Relaxed structures: Ba0.5Ca0.5ZrO3/La0.5Bi0.5In0.5Y0.5O3 on Ba0.5Ca0.5ZrO3(001)

Each layer is strained to the substrate's lattice, and an alloy is one ordered cell. In a superlattice, the layers' middles were held while the interfaces relaxed.

Bulk Ba0.5Ca0.5ZrO3, strained in its (001) plane, started from a⁻a⁻c⁻ tilts (Ba0.5Ca0.5ZrO3), relaxed in r2SCAN:
{"group": "P2/c", "cell": {"a": 5.809, "b": 5.809, "c": 8.3, "beta": 90.04}, "sites": [["Ba", "2f", 0.5, 0.4998, 0.25], ["Ca", "2e", 0, 0.01, 0.75], ["O", "2e", 0, 0.4237, 0.75], ["O", "2f", 0.5, 0.0442, 0.75], ["O", "4g", 0.2033, 0.2044, 0.0347], ["O", "4g", 0.2852, 0.2858, 0.4772], ["Zr", "2c", 0, 0.5, 0], ["Zr", "2d", 0.5, 0, 0]]}

Bulk La0.5Bi0.5In0.5Y0.5O3, strained in its (001) plane, started from a⁻a⁻c⁺ tilts (La0.5Bi0.5In0.5Y0.5O3), relaxed in r2SCAN:
{"group": "P-1", "cell": {"a": 5.809, "b": 5.809, "c": 8.504, "alpha": 90.27, "beta": 90.31, "gamma": 90.0}, "sites": [["Bi", "2i", 0.0143, 0.5323, 0.2471], ["In", "1a", 0, 0, 0], ["In", "1h", 0.5, 0.5, 0.5], ["La", "2i", 0.4918, 0.0438, 0.2526], ["O", "2i", 0.1148, 0.0414, 0.7539], ["O", "2i", 0.1818, 0.3088, 0.0707], ["O", "2i", 0.1974, 0.3111, 0.4222], ["O", "2i", 0.3139, 0.8198, 0.0547], ["O", "2i", 0.3276, 0.8123, 0.4508], ["O", "2i", 0.3651, 0.543, 0.7474], ["Y", "1b", 0, 0, 0.5], ["Y", "1e", 0.5, 0.5, 0]]}

Bulk La0.5Bi0.5In0.5Y0.5O3, strained in its (001) plane, started from a⁻a⁻c⁻ tilts (La0.5Bi0.5In0.5Y0.5O3), relaxed in r2SCAN:
{"group": "P-1", "cell": {"a": 5.809, "b": 5.809, "c": 8.688, "alpha": 90.67, "beta": 90.7, "gamma": 90.0}, "sites": [["Bi", "2i", 0.0056, 0.5689, 0.7797], ["In", "1a", 0, 0, 0], ["In", "1h", 0.5, 0.5, 0.5], ["La", "2i", 0.4946, 0.0066, 0.2743], ["O", "2i", 0.1007, 0.9529, 0.7572], ["O", "2i", 0.1691, 0.6829, 0.0236], ["O", "2i", 0.2263, 0.2826, 0.4204], ["O", "2i", 0.2965, 0.1938, 0.0748], ["O", "2i", 0.3206, 0.8111, 0.4757], ["O", "2i", 0.3905, 0.4555, 0.7484], ["Y", "1b", 0, 0, 0.5], ["Y", "1e", 0.5, 0.5, 0]]}

A superlattice of the two layers (5 Ba, 6 Bi, 6 Ca, 6 In, 7 La, 72 O, 7 Y and 11 Zr atoms), relaxed in r2SCAN:
120
Lattice="5.809 0 0 0 5.809 0 0.1497 0.1312 50.4128" pbc="T T T"
O 4.025 0.967 0.026
O 4.905 3.948 0.5
O 0.248 0.361 2.053
O 2.408 2.782 2.128
Ba 2.93 5.703 2.06
Ca 0.071 2.752 2.286
O 4.57 4.12 3.771
O 4.125 1.249 4.06
Zr 2.871 2.9 4.146
Zr 5.79 5.797 4.138
O 1.629 4.572 4.205
O 1.141 1.729 4.563
Ba 2.84 0.069 6.209
Ca 5.714 3.011 6.249
O 3.306 3.078 6.223
O 5.584 5.431 6.218
O 1.192 1.713 7.866
O 4.14 1.236 8.283
Zr 2.905 2.904 8.282
O 1.669 4.573 8.281
Zr 5.809 5.809 8.282
O 4.617 4.096 8.698
O 0.196 0.4 10.353
O 2.504 2.71 10.353
Ca 0.089 2.815 10.353
Ba 2.968 5.745 10.353
O 4.617 4.096 12.007
O 4.14 1.236 12.422
Zr 2.905 2.905 12.423
O 1.669 4.573 12.424
Zr 5.809 5.809 12.423
O 1.192 1.713 12.839
Ba 2.841 0.064 14.494
Ca 5.72 2.994 14.494
O 3.305 3.099 14.494
O 5.613 5.409 14.494
O 1.171 1.718 16.175
O 1.666 4.569 16.521
O 4.139 1.236 16.636
Zr 2.888 2.897 16.573
Zr 5.803 5.78 16.578
O 4.608 4.085 16.955
Ca 0.064 2.738 18.531
O 0.255 0.326 18.643
O 2.457 2.794 18.653
Ba 2.942 5.707 18.656
O 4.717 4.016 20.223
O 4.12 1.144 20.585
Zr 3.01 2.913 20.735
Zr 5.811 5.805 20.76
O 1.751 4.573 21.069
O 1.303 1.615 21.168
O 3.562 2.788 22.715
O 5.248 5.468 22.712
La 2.877 0.253 22.835
Ca 0.12 3.149 22.755
O 1.139 1.736 24.241
O 1.765 4.694 24.349
Y 2.889 2.901 24.857
In 5.855 5.838 24.871
O 3.954 0.974 25.189
O 4.766 4.039 25.479
O 0.703 0.236 26.976
Bi 5.766 2.783 26.961
O 2.149 3.195 27.035
La 2.995 5.576 27.007
O 4.709 4.033 28.467
O 3.941 1.122 28.692
In 2.95 2.938 29.14
Y 5.856 5.853 29.131
O 1.949 4.752 29.564
O 1.201 1.841 29.814
O 3.742 2.694 31.248
La 2.906 0.293 31.25
Bi 0.138 3.136 31.297
O 5.193 5.611 31.299
O 1.11 1.841 32.804
O 1.879 4.811 32.94
Y 2.962 2.955 33.405
In 5.867 5.859 33.405
O 4.045 1.099 33.871
O 4.814 4.069 34.007
O 0.736 0.301 35.498
Bi 5.795 2.777 35.507
O 2.19 3.215 35.554
La 3.021 5.615 35.553
O 4.739 4.069 36.996
O 3.984 1.159 37.239
In 2.985 2.975 37.657
Y 5.89 5.88 37.657
O 1.986 4.792 38.076
O 1.231 1.881 38.319
La 2.949 0.335 39.761
O 3.78 2.735 39.761
Bi 0.175 3.173 39.808
O 5.234 5.649 39.816
O 1.162 1.878 41.305
O 1.934 4.845 41.439
Y 3.016 2.99 41.902
In 5.922 5.894 41.901
O 4.104 1.136 42.375
O 4.876 4.097 42.488
O 0.8 0.325 43.988
Bi 5.854 2.805 43.988
O 2.247 3.242 44.046
La 3.086 5.644 44.051
O 4.794 4.102 45.457
O 4.043 1.169 45.757
In 3.049 3.004 46.142
Y 0.155 5.889 46.133
O 2.038 4.805 46.57
O 1.299 1.889 46.812
La 3.026 0.391 48.241
O 3.85 2.81 48.203
Bi 0.263 3.155 48.343
O 5.368 5.63 48.318
O 1.301 1.776 49.793
O 1.921 4.841 49.941
Y 3.155 3.05 50.4
Zr 5.92 5.883 50.365
